Relaxed surfaces of Y5Ge3C (P63/mcm)

Miller indices refer to the conventional cell with roughly a = 8.5 Å, c = 6.4 Å. A slab's termination, or an adsorbate's site, needn't be the most stable one. Unless it was free, the lattice is the bulk crystal's, which may come from another functional.

A (0001) slab (8 C, 24 Ge and 40 Y atoms), relaxed in r2SCAN with the first 30 atoms held:
72
Lattice="8.4795 0 0 0 14.687 0 0 0 28.3436" pbc="T T F"
Ge 3.484 0 12.541
Y 6.61 0 12.541
Y 0.935 1.619 12.541
Ge 6.738 3.017 12.541
Ge 2.498 4.326 12.541
Y 5.174 5.725 12.541
Y 2.371 7.343 12.541
Ge 7.724 7.343 12.541
Y 5.174 8.962 12.541
Ge 2.498 10.361 12.541
Ge 6.738 11.67 12.541
Y 0.935 13.068 12.541
C 0 0 14.172
Y 4.24 2.448 14.172
Y 0 4.896 14.172
C 4.24 7.343 14.172
Y 0 9.791 14.172
Y 4.24 12.239 14.172
Y 1.869 0 15.802
Ge 4.996 0 15.802
Y 7.545 1.619 15.802
Ge 1.742 3.017 15.802
Ge 5.982 4.326 15.802
Y 3.305 5.725 15.802
Ge 0.756 7.343 15.802
Y 6.109 7.343 15.802
Y 3.305 8.962 15.802
Ge 5.982 10.361 15.802
Ge 1.742 11.67 15.802
Y 7.545 13.068 15.802
Y 4.153 2.443 7.694
Y 4.153 12.244 7.694
Ge 5.06 0 8.978
Ge 1.715 2.814 9.114
Ge 5.798 4.286 9.1
Ge 5.798 10.401 9.1
Ge 1.715 11.873 9.114
Y 6.352 7.343 9.303
Y 7.467 1.735 9.528
C 4.158 7.343 9.459
Y 7.467 12.952 9.528
Y 2.031 0 9.637
Y 3.052 5.43 9.554
Y 3.052 9.257 9.554
Ge 0.723 7.343 9.878
Y 8.383 4.746 10.738
Y 8.383 9.941 10.738
C 8.433 0 10.815
C 4.251 7.343 10.84
Y 4.262 2.455 10.949
Y 4.262 12.231 10.949
Y 8.457 4.888 17.395
Y 8.457 9.799 17.395
C 8.468 0 17.503
C 4.286 7.343 17.529
Y 4.336 2.598 17.606
Y 4.336 12.089 17.606
Ge 3.517 0 18.466
Y 2.209 7.343 18.707
Y 1.187 1.914 18.789
Y 5.253 5.608 18.816
Y 5.253 9.079 18.816
Y 1.187 12.773 18.789
C 0.082 0 18.885
Y 6.367 0 19.041
Ge 6.921 3.058 19.244
Ge 2.524 4.529 19.23
Ge 2.524 10.158 19.23
Ge 6.921 11.629 19.244
Ge 7.659 7.343 19.365
Y 0.086 4.901 20.649
Y 0.086 9.786 20.649

A (0001) slab (8 C, 24 Ge and 40 Y atoms), relaxed in r2SCAN with the first 36 atoms held:
72
Lattice="8.4795 0 0 0 14.687 0 0 0 26.7131" pbc="T T F"
Y 1.869 0 10.911
Ge 4.996 0 10.911
Y 7.545 1.619 10.911
Ge 1.742 3.017 10.911
Ge 5.982 4.326 10.911
Y 3.305 5.725 10.911
Ge 0.756 7.343 10.911
Y 6.109 7.343 10.911
Y 3.305 8.962 10.911
Ge 5.982 10.361 10.911
Ge 1.742 11.67 10.911
Y 7.545 13.068 10.911
C 0 0 12.541
Y 4.24 2.448 12.541
Y 0 4.896 12.541
C 4.24 7.343 12.541
Y 0 9.791 12.541
Y 4.24 12.239 12.541
Ge 3.484 0 14.172
Y 6.61 0 14.172
Y 0.935 1.619 14.172
Ge 6.738 3.017 14.172
Ge 2.498 4.326 14.172
Y 5.174 5.725 14.172
Y 2.371 7.343 14.172
Ge 7.724 7.343 14.172
Y 5.174 8.962 14.172
Ge 2.498 10.361 14.172
Ge 6.738 11.67 14.172
Y 0.935 13.068 14.172
C 0 0 15.802
Y 4.24 2.448 15.802
Y 0 4.896 15.802
C 4.24 7.343 15.802
Y 0 9.791 15.802
Y 4.24 12.239 15.802
Ge 3.248 0 7.883
Ge 2.553 4.462 7.865
Y 2.2 7.343 7.949
Ge 7.544 7.343 7.862
Ge 2.553 10.225 7.865
Y 0.962 1.787 8.008
Y 5.248 5.581 7.981
Y 5.248 9.106 7.981
Y 0.962 12.9 8.008
Y 6.33 0 8.132
Ge 6.721 3.001 8.33
Ge 6.721 11.686 8.33
C 8.423 0 9.229
Y 4.082 2.429 9.157
Y 0.073 5 9.153
Y 0.073 9.687 9.153
Y 4.082 12.258 9.157
C 4.246 7.343 9.252
C 0.053 0 17.169
Y 2.238 0 17.279
Y 7.435 1.883 17.318
Y 7.435 12.804 17.318
Y 3.269 5.725 17.399
Y 6.09 7.343 17.373
Y 3.269 8.962 17.399
Ge 5.991 4.315 17.718
Ge 0.644 7.343 17.697
Ge 5.991 10.372 17.718
Ge 1.738 3.006 17.788
Ge 1.738 11.681 17.788
Ge 5.112 0 17.89
C 4.218 7.343 18.633
Y 4.252 2.518 19.131
Y 8.471 4.958 19.105
Y 8.471 9.729 19.105
Y 4.252 12.169 19.131

A (10-11) slab (12 C, 36 Ge and 60 Y atoms), relaxed in r2SCAN:
108
Lattice="10.6975 0 0 3.9761 15.5702 0 0 0 29.929" pbc="T T F"
Y 5.088 0.57 7.843
Y 12.213 8.794 8.07
Y 11.525 13.916 8.513
Y 4.029 6.293 8.561
C 3.362 1.614 8.671
Ge 11.651 5.997 8.756
Ge 8.312 13.587 8.815
Ge 7.198 5.743 8.924
Ge 3.905 13.508 8.975
Ge 7.62 1.19 9.064
Y 9.25 3.725 9.067
Ge 4.188 9.053 9.111
Y 5.972 11.474 9.107
Y 2.243 3.433 9.34
Y 9.762 11.053 9.27
Y 6.14 15.4 9.837
C 4.04 1.683 9.876
C 11.325 9.497 10
Y 9.633 7.67 10.126
Y 5.832 3.444 10.299
Y 13.164 11.273 10.352
Y 5.932 7.464 10.836
Ge 11.047 2.033 10.902
Ge 7.742 9.827 10.931
Y 13.239 15.213 10.881
Y 5.756 0.345 11.335
Ge 3.637 5.29 11.332
Ge 10.931 13.054 11.306
Ge 8.144 5.387 11.407
Y 2.402 8.15 11.395
Ge 4.838 13.199 11.432
Y 11.176 4.949 11.723
Y 7.838 12.737 11.726
Y 3.491 2.542 12.446
C 5.978 2.522 12.465
C 2.642 10.34 12.524
Y 10.819 10.322 12.474
Y 8.481 2.603 12.725
Y 5.141 10.413 12.763
Y 0.661 0.194 13.304
Ge 10.9 7.459 13.26
Ge 7.607 15.255 13.318
Y 7.924 7.982 13.384
Y 6.16 4.718 13.692
Ge 4.939 7.597 13.714
Y 13.533 12.529 13.763
Ge 12.317 15.385 13.766
Ge 0.944 3.152 14.158
Y 2.603 5.681 14.158
Ge 8.287 10.945 14.197
Y 9.973 13.464 14.156
Y 6.178 1.645 14.725
Y 2.846 9.455 14.769
C 7.938 3.424 14.94
C 4.606 11.227 14.989
Y 9.698 5.196 15.16
Y 6.366 13.006 15.204
Ge 4.257 3.705 15.732
Y 2.571 1.187 15.773
Y 9.941 8.969 15.771
Ge 11.599 11.498 15.771
Y 9.707 2.122 16.166
Ge 7.604 7.053 16.215
Y 6.384 9.933 16.237
Ge 4.202 14.836 16.163
Y 4.619 6.668 16.545
Y 11.882 14.457 16.625
Ge 8.913 14.966 16.611
Ge 12.341 7.192 16.669
Y 7.402 4.238 17.166
Y 4.063 12.048 17.204
C 9.902 4.311 17.405
Y 1.725 4.329 17.455
C 6.565 12.128 17.464
Y 9.053 12.108 17.483
Y 4.706 1.914 18.203
Y 12.065 9.702 18.206
Ge 7.706 1.451 18.497
Y 10.142 6.5 18.534
Ge 4.399 9.264 18.522
Ge 1.612 1.597 18.623
Ge 8.906 9.361 18.597
Y 6.788 14.306 18.594
Ge 4.801 4.824 18.998
Ge 12.194 12.618 19.027
Y 13.978 15.008 19.048
Y 6.612 7.187 19.093
Y 10.077 3.377 19.577
Y 6.711 11.207 19.63
Y 2.91 6.98 19.803
C 11.916 5.154 19.929
C 8.504 12.968 20.053
Y 10.379 14.821 20.092
Y 10.301 11.218 20.589
Y 2.782 3.598 20.659
Y 6.572 3.177 20.822
Ge 8.355 5.597 20.818
Y 3.294 10.926 20.862
Ge 4.924 13.461 20.865
Ge 8.639 1.143 20.954
Ge 5.345 8.908 21.005
Ge 4.231 1.064 21.114
Ge 11.59 8.654 21.173
C 9.182 13.037 21.258
Y 1.018 0.734 21.416
Y 8.514 8.357 21.368
Y 11.028 5.856 21.859
Y 7.455 14.08 22.086

A (10-12) slab (8 C, 24 Ge and 40 Y atoms), relaxed in r2SCAN with the first 30 atoms held:
72
Lattice="8.4795 0 0 0 16.0699 0 0 0 27.2211" pbc="T T F"
Y 7.545 4.788 11.463
Y 5.174 12.823 11.463
Y 4.24 0.41 11.624
Y 0 8.445 11.624
Y 1.869 3.309 12.12
Ge 4.996 3.309 12.12
Y 2.371 11.343 12.12
Ge 7.724 11.343 12.12
Y 4.24 6.207 12.617
Y 0 14.242 12.617
Y 7.545 1.829 12.777
Y 5.174 9.864 12.777
Ge 1.742 0.551 13.345
Ge 2.498 8.586 13.345
C 0 3.97 13.611
C 4.24 12.005 13.611
Ge 6.738 7.389 13.876
Ge 5.982 15.424 13.876
Y 0.935 6.111 14.444
Y 3.305 14.146 14.444
Y 4.24 1.733 14.604
Y 0 9.768 14.604
Ge 3.484 4.632 15.101
Y 6.61 4.632 15.101
Ge 0.756 12.667 15.101
Y 6.109 12.667 15.101
Y 4.24 7.531 15.597
Y 0 15.566 15.597
Y 0.935 3.152 15.758
Y 3.305 11.187 15.758
Ge 5.815 12.601 8.086
Ge 6.835 5.03 8.432
Y 1.083 3.824 8.508
Y 0.155 7.223 8.538
Y 4.551 15.064 8.56
Y 3.268 11.606 8.75
Ge 3.389 1.883 9.054
Ge 0.896 9.97 9.181
C 8.478 2.175 9.308
Y 6.286 2.145 9.38
Y 6.301 10.132 9.436
Y 4.21 4.76 9.528
Y 8.308 12.888 9.456
Ge 6.013 7.167 10.034
Y 1.058 0.382 10.105
Y 3.262 8.504 10.198
Ge 6.778 15.397 10.413
Ge 2.513 13.907 10.464
C 0.026 2.647 10.623
C 4.265 10.572 10.626
Ge 1.768 5.985 10.674
Ge 6.008 9.991 16.547
C 0.025 5.403 16.595
C 4.265 13.328 16.598
Ge 2.538 0.578 16.808
Ge 6.753 2.068 16.757
Y 7.502 7.472 17.023
Y 5.298 15.593 17.116
Ge 1.773 8.808 17.187
Y 8.45 11.215 17.693
Y 4.068 3.088 17.765
Y 2.061 5.843 17.785
Y 2.047 13.83 17.841
C 4.238 13.8 17.913
Ge 5.136 6.005 18.04
Ge 7.628 14.092 18.167
Y 7.508 4.369 18.471
Y 0.312 0.911 18.661
Y 4.395 8.753 18.683
Y 5.323 12.152 18.713
Ge 2.595 10.946 18.789
Ge 1.575 3.375 19.135

A (11-22) slab (8 C, 24 Ge and 40 Y atoms), relaxed in r2SCAN:
72
Lattice="10.6975 0 0 0 14.687 0 0 0 24.7174" pbc="T T F"
Ge 8.321 0 8.133
Ge 6.542 4.363 8.11
Ge 6.542 10.324 8.11
Y 2.478 1.697 8.205
Y 2.478 12.99 8.205
Y 9.038 2.858 8.342
Y 7.134 7.343 8.316
Y 9.038 11.829 8.342
Y 3.807 5.002 8.509
Y 3.807 9.685 8.509
C 3.957 0 8.663
Ge 0.998 4.299 8.668
Y 0.857 7.343 8.703
Ge 0.998 10.388 8.668
Ge 0.085 0 8.926
C 9.268 7.343 8.904
Y 5.868 1.636 9.314
Y 5.868 13.051 9.314
Ge 4.334 7.343 10.097
Y 9.622 5.703 10.535
Y 9.622 8.984 10.535
Ge 3.582 2.981 10.808
Ge 3.582 11.706 10.808
Y 0.547 2.48 11.011
Y 5.967 4.879 11.012
Y 5.967 9.808 11.012
Y 0.547 12.207 11.011
Y 3.611 0 11.094
C 6.018 0 11.131
C 0.652 7.343 11.109
Y 8.483 0 11.199
Ge 8.285 2.996 11.272
Ge 8.285 11.691 11.272
Y 2.328 5.704 11.772
Y 2.328 8.983 11.772
Ge 7.616 7.343 12.096
Ge 0.951 0 12.621
Y 6.24 1.64 12.945
Y 6.24 13.047 12.945
Ge 0.282 4.347 13.445
Ge 0.282 10.34 13.445
Y 0.084 7.343 13.519
C 7.916 0 13.608
C 2.55 7.343 13.586
Y 4.957 7.343 13.624
Y 2.6 2.464 13.705
Y 8.02 4.864 13.706
Y 8.02 9.823 13.706
Y 2.6 12.223 13.705
Ge 4.985 4.362 13.909
Ge 4.985 10.325 13.909
Y 9.643 1.641 14.182
Y 9.643 13.046 14.182
Ge 4.233 0 14.621
Y 2.7 5.708 15.403
Y 2.7 8.979 15.403
C 9.997 0 15.813
Ge 8.482 7.343 15.792
Y 7.711 0 16.015
Ge 7.569 3.045 16.049
Ge 7.569 11.642 16.049
C 4.61 7.343 16.054
Y 4.761 2.341 16.209
Y 4.761 12.346 16.209
Y 1.433 0 16.402
Y 10.227 4.486 16.376
Y 10.227 10.201 16.376
Y 6.089 5.646 16.513
Y 6.089 9.041 16.513
Ge 2.025 2.981 16.608
Ge 0.246 7.343 16.584
Ge 2.025 11.706 16.608

A (11-20) slab (6 C, 18 Ge and 30 Y atoms), relaxed in r2SCAN:
54
Lattice="6.5218 0 0 0 14.687 0 0 0 27.518" pbc="T T F"
Y 4.909 14.682 7.671
Ge 4.529 3.092 7.916
Ge 4.529 11.585 7.916
Y 1.753 1.674 8.588
Y 1.753 13.002 8.588
Ge 5.309 7.338 9.011
C 0.07 14.682 9.252
C 3.25 14.682 9.327
Y 3.311 5.155 9.498
Y 3.311 9.522 9.498
Y 6.413 4.67 9.588
Y 6.413 10.007 9.588
Ge 1.204 7.338 10.011
Y 4.846 1.644 10.44
Y 4.846 13.032 10.44
Ge 1.728 2.972 11.189
Ge 1.728 11.705 11.189
Y 1.555 14.682 11.352
Ge 4.804 4.319 12.041
Y 4.994 7.338 11.95
Ge 4.804 10.358 12.041
Y 1.665 5.688 12.774
Y 1.665 8.989 12.774
Ge 5.03 14.682 12.903
Y 3.266 2.294 13.72
Y 0.005 2.559 13.718
C 0.007 7.338 13.718
C 3.268 7.338 13.721
Y 0.005 12.118 13.718
Y 3.266 12.382 13.72
Ge 1.505 14.682 14.537
Y 4.872 5.688 14.666
Y 4.872 8.989 14.666
Ge 1.725 4.319 15.399
Ge 1.725 10.357 15.399
Y 1.539 7.338 15.49
Y 4.974 14.682 16.087
Ge 4.806 2.972 16.251
Ge 4.806 11.705 16.251
Y 1.686 1.644 16.999
Y 1.686 13.033 16.999
Ge 5.331 7.338 17.424
Y 0.12 4.671 17.854
Y 3.222 5.153 17.939
Y 3.222 9.523 17.939
Y 0.12 10.006 17.854
C 3.281 14.682 18.113
C 6.462 14.682 18.186
Ge 1.227 7.338 18.429
Y 4.778 1.674 18.851
Y 4.778 13.002 18.851
Ge 2.007 3.091 19.523
Ge 2.007 11.585 19.523
Y 1.624 14.682 19.768
